Relaxed structures: amorphous Sn50Al37Zn13 oxide

A learned potential made each cell by melting and quenching, and DFT then relaxed it at 0 K.

A cell of the glass, with its volume free (Al14O64Sn19Zn5), relaxed in r2SCAN+rVV10:
102
Lattice="10.7926 0 0 0 10.7926 0 0 0 10.7926" pbc="T T T"
Al 5.021 6.325 0.017
Sn 5.763 3.281 0.064
O 7.807 9.936 0.11
O 3.894 2.378 0.209
Al 1.83 7.388 0.309
O 3.615 7.635 0.323
O 1.375 3.344 0.514
O 8.175 7.196 0.646
Zn 6.05 10.611 0.671
O 6.671 1.631 0.884
O 9.875 0.969 0.973
O 2.058 0.945 1.06
O 9.082 3.467 1.363
Al 2.633 2.683 1.685
Zn 7.467 5.572 1.687
O 1.208 6.686 1.696
Sn 0.796 10.344 1.695
O 5.357 6.504 1.786
Sn 8.293 8.898 1.801
O 5.905 4.035 1.9
O 3.166 4.393 2.118
O 10.259 9.012 2.054
O 5.917 9.263 2.063
Sn 8.183 1.655 2.244
O 2.785 9.532 2.356
Sn 4.297 8.174 2.455
Al 4.691 5.085 2.693
Al 9.805 3.897 2.936
O 0.702 3.865 2.984
O 7.992 10.614 2.961
O 3.509 1.944 3.068
O 8.698 5.204 3.22
Sn 1.659 5.528 3.157
O 7.923 7.795 3.385
O 1.077 0.412 3.543
O 3.479 6.567 3.469
Sn 3.372 0.082 3.787
O 9.53 2.368 3.785
O 7.041 2.478 3.78
Zn 5.119 2.691 4.017
Al 8.994 6.667 4.13
Zn 6.55 9.774 4.131
O 0.03 6.601 4.232
O 4.483 8.987 4.335
O 5.109 4.756 4.389
O 5.277 0.555 4.493
O 2.241 4.888 5.068
Sn 0.485 0.179 5.413
Sn 8.258 2.28 5.352
Sn 3.953 6.021 5.471
O 2.518 10.357 5.529
O 8.388 6.484 5.803
O 10.324 9.031 5.759
O 7.317 9.115 5.802
O 9.313 0.627 5.85
O 4.095 2.325 5.87
O 2.518 7.487 5.911
Sn 0.513 7.266 6.047
Al 5.214 1.014 6.223
O 1.083 2.078 6.33
O 5.194 7.379 6.329
Sn 2.575 3.411 6.38
Sn 3.841 9.001 6.402
O 6.706 1.86 6.559
Al 6.997 7.461 6.565
O 10.65 5.535 6.909
O 8.511 3.514 6.986
Sn 8.748 9.787 7.086
O 3.781 4.926 7.164
Al 8.751 5.31 7.174
O 4.922 10.417 7.195
O 0.7 10.709 7.361
O 6.935 5.836 7.692
O 0.513 7.677 8.024
O 7.765 8.235 8.027
Al 1.246 1.477 8.117
Zn 5.431 4.694 8.108
O 7.94 0.509 8.248
Al 7.514 2.311 8.17
O 2.382 2.941 8.363
O 3.13 8.676 8.388
Al 0.128 6.004 8.681
Sn 1.171 9.424 8.791
O 5.987 2.984 8.881
O 9.162 5.92 8.885
O 9.883 9.616 8.971
O 2.305 0.405 9.11
O 0.257 4.287 9.235
O 10.737 1.524 9.314
Sn 7.581 6.925 9.538
O 5.626 7.622 9.717
Al 4.264 8.748 9.735
O 8.425 2.484 9.752
Sn 2.28 4.317 9.83
O 1.622 6.255 9.758
Sn 9.051 0.381 9.919
O 4.178 4.915 10.076
Al 3.226 0.783 10.518
O 6.593 5.312 10.521
O 4.444 10.314 10.481
Sn 10.24 3.021 10.551
O 1.302 9.047 10.761

A cell of the glass, with its volume free (Al14O64Sn19Zn5), relaxed in r2SCAN+rVV10:
102
Lattice="10.6677 0 0 0 10.6677 0 0 0 10.6677" pbc="T T T"
O 10.218 4.989 0.099
Zn 2.699 6.591 0.072
Sn 9.747 7.065 0.15
Al 4.27 2.527 0.251
O 9.968 9.126 0.347
Zn 9.291 2.664 0.406
O 7.658 3.723 0.372
O 3.08 8.449 0.401
Sn 5.678 10.399 0.359
O 5.859 1.701 0.824
O 0.748 2.536 0.882
Zn 8.565 10.296 1.062
O 2.652 5.047 1.229
Al 6.721 7.322 1.232
O 6.988 9.068 1.327
Al 1.628 1.051 1.509
Sn 0.839 4.397 1.54
O 8.372 6.613 1.483
O 3.277 1.677 1.68
O 4.892 3.875 1.654
O 1.5 9.846 1.835
O 8.64 1.601 1.944
O 4.575 9.956 1.982
Sn 6.72 3.018 2.054
Al 3.098 8.939 2.195
O 0.361 6.262 2.318
O 5.682 6.552 2.475
Sn 3.963 5.383 2.729
O 10.138 3.788 2.92
O 2.869 7.311 2.858
O 0.98 1.207 3.172
O 7.601 4.532 3.236
Sn 9.285 5.675 3.184
Sn 4.173 0.787 3.347
O 6.072 1.643 3.399
Sn 9.821 1.858 3.689
Al 1.004 10.084 3.72
O 9.752 10.436 3.702
O 2.856 9.915 3.814
Al 1.42 6.853 3.992
O 8.169 7.226 3.994
O 0.376 8.367 4.023
O 5.107 4.537 4.267
Sn 6.51 5.981 4.276
O 2.694 5.443 4.412
O 3.481 2.205 4.641
Sn 9.149 8.856 4.735
O 10.633 5.817 4.754
O 5.148 0.005 5.024
Al 6.704 1.031 4.956
O 8.288 1.976 4.989
O 5.181 7.308 5.03
O 0.771 2.761 5.232
O 7.442 9.884 5.184
Al 4.487 3.444 5.608
O 1.117 10.479 5.621
O 2.092 7.368 5.734
O 7.72 5.344 5.79
Al 3.675 6.495 5.759
O 6.039 2.563 5.934
Sn 5.753 9.056 6.048
Sn 2.192 1.544 6.136
Sn 0.374 4.499 6.16
Sn 7.624 3.482 6.646
O 9.256 8.155 6.563
O 4.319 5.077 6.653
Sn 2.12 9.078 6.745
O 9.563 3.196 6.89
O 3.603 2.708 7.054
O 4.05 8.144 7.095
O 3.264 0.011 7.16
O 6.562 7.665 7.408
O 10.047 5.668 7.507
Sn 8.284 6.561 7.47
O 6.095 10.65 7.495
O 9.089 0.304 7.816
Al 10.026 1.78 7.83
O 1.593 4.495 7.752
O 1.105 1.596 7.851
Zn 9.709 9.137 8.213
O 7.349 4.878 8.251
Al 4.521 0.098 8.371
Al 7.465 0.597 8.448
O 7.394 2.361 8.411
Sn 3.534 4.222 8.399
O 1.007 9.172 8.386
Sn 5.121 7.424 8.854
Zn 0.076 4.688 8.991
O 3.602 6.148 9.088
O 8.803 7.576 9.139
O 10.209 2.601 9.391
O 4.942 9.314 9.396
Al 6.83 3.727 9.499
Al 1.289 2.072 9.628
O 5.1 3.652 9.581
O 4.342 0.998 9.812
O 2.676 3.128 9.907
O 7.474 0.067 10.079
O 0.936 7.184 10.189
O 1.461 0.522 10.415
O 6.12 6.77 10.376
Sn 1.295 9.207 10.459

A cell of the glass, with its volume free (Al14O64Sn19Zn5), relaxed in r2SCAN+rVV10:
102
Lattice="10.5311 0 0 0 10.5311 0 0 0 10.5311" pbc="T T T"
O 1.795 1.174 0.136
Al 3.788 3.632 0.108
Sn 5.192 6.26 0.09
O 1.299 6.885 0.102
O 7.064 1.533 0.318
Sn 7.683 8.169 0.396
Al 1.132 5.022 0.507
Al 2.638 8.17 0.662
O 5.777 8.163 0.784
O 2.9 4.932 0.872
O 9.875 5.471 0.88
O 3.415 9.904 0.92
O 4.292 2.165 0.988
O 0.818 3.32 1.188
O 7.731 4.171 1.189
O 1.218 9.032 1.435
Sn 8.681 0.835 1.459
Al 1.67 0.179 1.638
Sn 6.185 2.91 1.557
Sn 10.465 7.509 1.652
O 5.113 5.527 2.002
O 8.158 9.509 1.987
O 3.387 7.464 2.122
O 8.403 6.999 2.221
Sn 4.892 8.849 2.427
O 0.018 0.74 2.543
O 5.609 0.178 2.647
Al 3.415 5.654 2.623
Sn 8.637 4.987 2.744
O 1.056 6.18 2.711
O 7.72 1.909 2.848
O 2.463 1.155 2.96
Sn 1.221 2.797 3.101
O 5.177 2.818 3.367
O 9.939 3.62 3.399
Al 8.131 8.392 3.444
O 2.743 4.114 3.453
O 6.37 8.039 3.538
O 9.992 8.302 3.562
Sn 4.263 1.01 3.909
O 6.951 4.72 3.859
Zn 7.117 0.408 4.018
O 3.905 9.415 4.122
Zn 10.436 10.155 4.302
Zn 5.962 6.317 4.394
O 3.961 6.388 4.544
Sn 0.433 6.634 4.601
O 9.254 5.542 4.701
O 8.178 9.582 4.848
Sn 6.455 3.149 4.972
O 1.698 8.082 4.976
O 0.655 2.369 5.057
Al 3.422 8.01 5.071
Al 10.012 3.838 5.224
O 5.903 1.226 5.293
Zn 3.14 4.385 5.38
O 1.201 5.06 5.534
O 3.371 1.022 5.739
O 8.362 2.875 5.659
O 7.254 7.026 5.815
O 5.042 4.005 6.126
O 0.694 10.284 6.057
Al 7.338 8.762 6.244
O 10.212 7.434 6.317
O 5.692 9.204 6.401
Sn 1.608 1.542 6.682
Al 1.1 8.621 6.654
O 3.137 8.534 6.841
O 2.319 3.43 6.987
O 9.959 4.289 7.014
Sn 8.639 6.277 7.052
Sn 4.288 10.294 7.09
Al 1.164 4.704 7.513
Sn 8.535 2.856 7.706
O 7.419 4.713 7.742
O 8.31 8.471 7.682
O 1.53 6.43 7.933
O 8.246 0.783 7.953
O 0.104 1.783 8.01
Sn 5.391 3.967 8.148
O 2.704 0.416 8.166
O 6.531 2.36 8.215
Zn 3.352 7.031 8.17
O 0.571 8.855 8.41
O 4.743 5.78 8.556
Sn 9.369 9.861 8.767
O 5.202 0.135 8.917
O 9.496 6.104 8.88
O 3.768 2.822 9.073
Al 0.354 7.189 9.118
Al 6.846 0.821 9.186
O 1.148 4.246 9.36
O 9.051 3.376 9.604
O 7.609 9.814 9.834
Sn 0.363 2.432 9.904
O 3.734 7.604 9.948
Sn 3.658 0.886 9.978
Al 8.57 5.054 10.165
O 7.234 6.345 10.171
O 9.82 0.704 10.36
O 5.489 4.172 10.368
O 9.63 8.218 10.419

A cell of the glass, with its volume free (Al14O64Sn19Zn5), relaxed in r2SCAN+rVV10:
102
Lattice="10.6167 0 0 0 10.6167 0 0 0 10.6167" pbc="T T T"
O 0.181 3.032 0.198
Sn 6.729 6.123 0.359
O 1.911 7.338 0.443
O 3.515 4.853 0.525
O 5.118 1.792 0.595
O 2.726 2.347 0.784
Sn 10.427 7.148 0.867
O 8.564 3.273 1.203
Al 4.361 3.39 1.159
Al 6.252 0.461 1.322
O 5.988 4.345 1.316
O 8.466 6.356 1.416
Sn 3.788 6.731 1.413
O 9.86 0.742 1.451
O 5.829 7.544 1.529
Al 10.064 2.448 1.677
O 7.661 9.732 1.691
Al 7.111 3.411 2.307
O 10.598 8.66 2.267
Al 2.337 2.137 2.446
O 5.181 10.084 2.421
O 6.841 1.68 2.472
O 2.854 8.23 2.528
O 0.061 6.103 2.603
O 3.745 3.103 2.914
Sn 9.306 10.082 2.858
O 0.653 2.547 2.975
Sn 6.664 8.562 3.036
O 4.447 5.935 3.089
Al 8.936 5.848 3.153
O 2.265 0.57 3.269
O 8.34 4.171 3.395
Sn 1.304 7.402 3.654
Sn 3.649 9.687 3.71
O 7.937 7.144 3.858
Zn 5.742 1.556 4.143
O 6.009 3.664 4.13
O 2.039 5.415 4.1
O 7.889 9.653 4.306
O 10.016 0.432 4.436
Al 0.947 1.292 4.449
Sn 4.104 4.503 4.404
O 5.308 8.394 4.473
O 9.574 5.588 4.957
O 10.606 8.121 4.965
O 2.56 8.387 5
O 4.521 0.302 5.052
O 7.394 1.565 5.151
O 1.817 2.809 5.197
Sn 7.844 3.479 5.228
Sn 0.642 4.466 5.192
O 9.835 3.095 5.745
Al 8.194 0.046 5.769
O 1.61 0.384 5.833
Al 5.475 7.252 5.789
Sn 8.913 7.347 5.774
O 4.228 6.006 5.857
O 4.242 3.069 6.168
Zn 0.377 9.6 6.315
O 7.04 6.833 6.401
Al 5.024 10.031 6.534
O 1.344 5.804 6.566
Sn 2.794 7.365 6.736
Sn 2.757 1.736 6.777
O 9.022 9.118 6.771
O 6.983 4.008 6.898
O 6.705 10.278 6.921
O 8.999 1.005 7.029
O 4.644 8.323 6.975
Al 9.902 2.435 7.501
Al 5.405 3.397 7.525
O 3.907 0.226 7.598
O 1.572 8.769 7.624
O 9.583 6.87 7.745
O 0.993 2.066 7.853
Zn 6.844 5.744 7.992
O 9.936 4.136 8.123
O 5.962 1.95 8.415
O 4.937 4.828 8.395
Sn 0.574 5.716 8.422
Sn 7.553 0.734 8.5
O 3.455 2.355 8.749
O 2.608 6.785 8.668
Al 8.92 8.318 8.666
O 2.024 4.43 9.037
O 8.916 2.091 9.177
O 8.684 9.959 9.287
Al 3.59 5.385 9.384
O 7.33 7.553 9.381
Sn 4.514 0.823 9.513
O 7.419 4.855 9.613
Sn 1.954 8.883 9.608
Sn 1.701 2.512 9.702
Zn 5.638 8.559 9.793
O 1.374 0.224 9.918
O 10.435 8.35 9.857
Sn 9.104 3.926 9.991
O 3.853 9.508 9.98
O 6.267 10.491 10.1
O 10.289 5.625 10.22
O 4.79 6.72 10.159
Zn 10.114 0.078 10.259

A cell of the glass, with its volume free (Al14O64Sn19Zn5), relaxed in r2SCAN+rVV10:
102
Lattice="10.6678 0 0 0 10.6678 0 0 0 10.6678" pbc="T T T"
Sn 2.024 2.395 0.276
Al 8.287 8.196 0.53
O 4.892 3.428 0.552
Al 5.219 5.277 0.556
O 2.407 8.652 0.567
O 7.176 9.525 0.598
Sn 0.215 4.842 0.706
O 0.207 1.762 0.883
O 9.99 8.688 0.879
Al 3.903 10.283 0.979
O 5.47 0.564 1.147
O 4.279 6.837 1.067
O 3.073 1.162 1.367
O 0.906 6.537 1.449
O 9.264 4.152 1.591
O 8.987 0.36 1.655
Al 7.194 0.323 1.818
O 1.76 3.788 1.774
O 8.512 6.953 1.777
O 6.159 5.169 2.116
Sn 5.025 2.26 2.225
Al 3.062 7.685 2.165
Al 10.309 1.108 2.5
O 3.901 9.274 2.461
O 6.967 1.981 2.748
Sn 10.329 7.528 2.737
Sn 8.122 5.26 2.759
O 6.577 9.915 3.168
O 1.603 8.083 3.27
Al 2.296 3.731 3.442
O 4.102 3.778 3.396
O 3.672 6.593 3.481
O 0.479 10.615 3.616
O 4.503 1.065 3.735
Al 4.858 9.993 3.749
Sn 5.229 5.471 3.825
O 9.252 8.842 3.777
O 9.895 2.163 3.862
O 9.704 5.936 4.061
O 6.918 6.813 4.067
O 2.04 2.195 4.263
Al 1.663 9.488 4.328
Zn 7.945 2.391 4.41
O 7.305 4.355 4.387
O 1.397 4.852 4.418
Sn 7.38 8.766 4.611
Zn 2.377 6.378 4.873
O 3.122 10.179 5.03
Al 3.399 1.317 5.146
O 5.38 8.993 5.148
Al 9.912 10.08 5.053
Al 0.483 2.046 5.156
Al 10.581 5.044 5.539
O 0.491 8.847 5.534
O 8.209 10.383 5.518
O 5.32 5.565 5.791
Sn 7.463 5.863 5.904
O 0.093 0.613 6.144
O 2.909 7.691 6.076
O 4.847 1.498 6.249
O 0.014 3.35 6.226
O 8.04 7.782 6.275
O 7.961 2.29 6.362
Zn 6.786 0.796 6.606
O 2.397 1.691 6.677
O 9.07 5.013 6.687
O 0.844 6.025 6.731
Sn 4.207 9.132 6.776
Sn 1.231 7.945 7.163
Al 9.219 3.06 7.33
O 3.162 4.327 7.444
O 5.894 9.945 7.631
Sn 3.987 2.403 7.834
Sn 4.81 5.508 7.75
O 6.813 5.949 7.802
O 2.384 9.654 7.77
Sn 1.151 0.695 7.948
Zn 8.428 8.691 7.941
O 5.559 3.661 8.11
O 4.571 7.568 8.051
Zn 1.528 5.014 8.292
O 10.363 8.375 8.334
O 10.211 1.887 8.525
O 8.361 3.63 8.833
O 8.247 10.405 8.901
O 5.423 1.46 9.13
Sn 8.265 5.649 9.146
O 1.931 7.142 9.073
O 2.608 1.642 9.188
O 7.946 7.591 9.598
Sn 6.306 10.396 9.625
O 4.301 5.617 9.688
O 0.528 10.436 9.729
Sn 6.573 3.051 9.757
O 10.116 5.89 9.811
O 1.318 3.995 9.918
Sn 3.764 7.601 9.916
Sn 9.466 0.864 10.21
Sn 0.656 8.39 10.154
O 4.534 9.482 10.151
O 6.836 4.978 10.426
O 7.595 1.583 10.643

A cell of the glass, with its volume free (Al14O64Sn19Zn5), relaxed in r2SCAN+rVV10:
102
Lattice="10.6198 0 0 0 10.6198 0 0 0 10.6198" pbc="T T T"
O 1.365 9.37 0.035
O 4.132 7.755 0.155
Al 5.237 9.233 0.305
O 7.074 5.355 0.41
O 4.122 5.101 0.695
O 7.681 2.047 0.777
O 4.714 2.624 1.003
O 0.142 5.233 1.048
O 10.38 2.316 1.093
O 6.529 8.25 1.139
Sn 2.966 6.675 1.478
Al 9.111 0.982 1.63
Sn 5.987 1.137 1.603
Al 1.06 3.571 1.58
O 4.648 10.236 1.696
Al 1.041 9.349 1.787
O 8.643 7.309 2.044
O 1.089 7.591 2.104
O 2.385 2.491 2.214
O 7.62 0.014 2.251
Sn 6.999 5.819 2.376
O 10.275 10.322 2.374
Sn 4.112 3.617 2.678
O 2.557 5.125 2.699
Sn 10.23 6.259 2.66
O 2.253 10.084 2.797
O 3.9 7.778 2.853
O 8.632 4.852 2.959
Sn 7.324 8.817 3.005
O 5.909 2.359 3.194
O 0.466 4.087 3.223
O 5.369 5.057 3.228
Al 2.284 1.157 3.344
Al 3.974 9.576 3.329
O 8.842 1.705 3.537
O 6.73 7.1 3.867
O 5.703 9.561 3.955
O 3.816 0.863 4.156
Sn 9.44 3.502 4.169
O 0.868 1.48 4.343
Sn 10.1 0.005 4.428
Zn 4.819 6.779 4.377
O 8.806 9.025 4.509
O 3.296 3.401 4.591
O 0.088 6.316 4.582
Sn 1.888 4.868 4.675
Sn 6.885 1.953 4.845
O 3.016 6.472 5.266
O 0.642 9.015 5.274
O 3.775 9.016 5.256
O 7.91 3.533 5.444
O 7.091 0.204 5.588
O 0.19 3.814 5.646
Al 3.853 1.829 5.675
Al 5.43 9.702 5.725
Sn 9.74 7.743 5.919
O 5.414 2.708 6.022
O 9.792 0.965 6.158
Al 0.618 2.028 6.226
Sn 2.245 8.196 6.207
O 5.435 6.06 6.43
O 2.299 1.597 6.473
O 8.349 6.567 6.525
Zn 6.376 4.286 6.611
O 4.646 0.377 6.745
O 6.56 8.714 6.727
O 2.325 4.725 6.815
Al 7.819 10.025 6.989
Al 3.782 5.759 7.139
O 0.605 6.917 7.094
Sn 0.427 4.915 7.421
Al 6.813 6.96 7.359
O 9.278 9.176 7.54
O 3.373 7.394 7.724
O 0.509 2.951 7.817
O 1.631 9.31 7.969
Zn 2.205 0.651 8.125
O 7.254 0.485 8.232
O 7.188 5.02 8.17
Sn 5.229 0.789 8.619
O 4.254 4.959 8.673
O 0.519 0.759 9.047
O 3.502 1.737 9.053
O 6.523 7.429 9.078
O 8.743 2.473 9.192
O 10.181 4.966 9.184
O 5.849 2.713 9.263
Sn 10.381 9.549 9.279
Sn 2.774 8.379 9.391
O 4.287 9.733 9.372
Sn 0.086 2.58 9.701
Sn 7.421 3.866 9.713
Al 7.831 0.968 9.85
Zn 5.278 6.188 9.902
Sn 3.809 3.49 9.972
O 9.787 7.697 9.992
Al 0.18 6.249 10.223
O 1.881 6.688 10.167
O 6.244 0.151 10.412
O 1.771 3.522 10.465
Zn 7.884 7.601 10.452
O 9.095 10.566 10.531
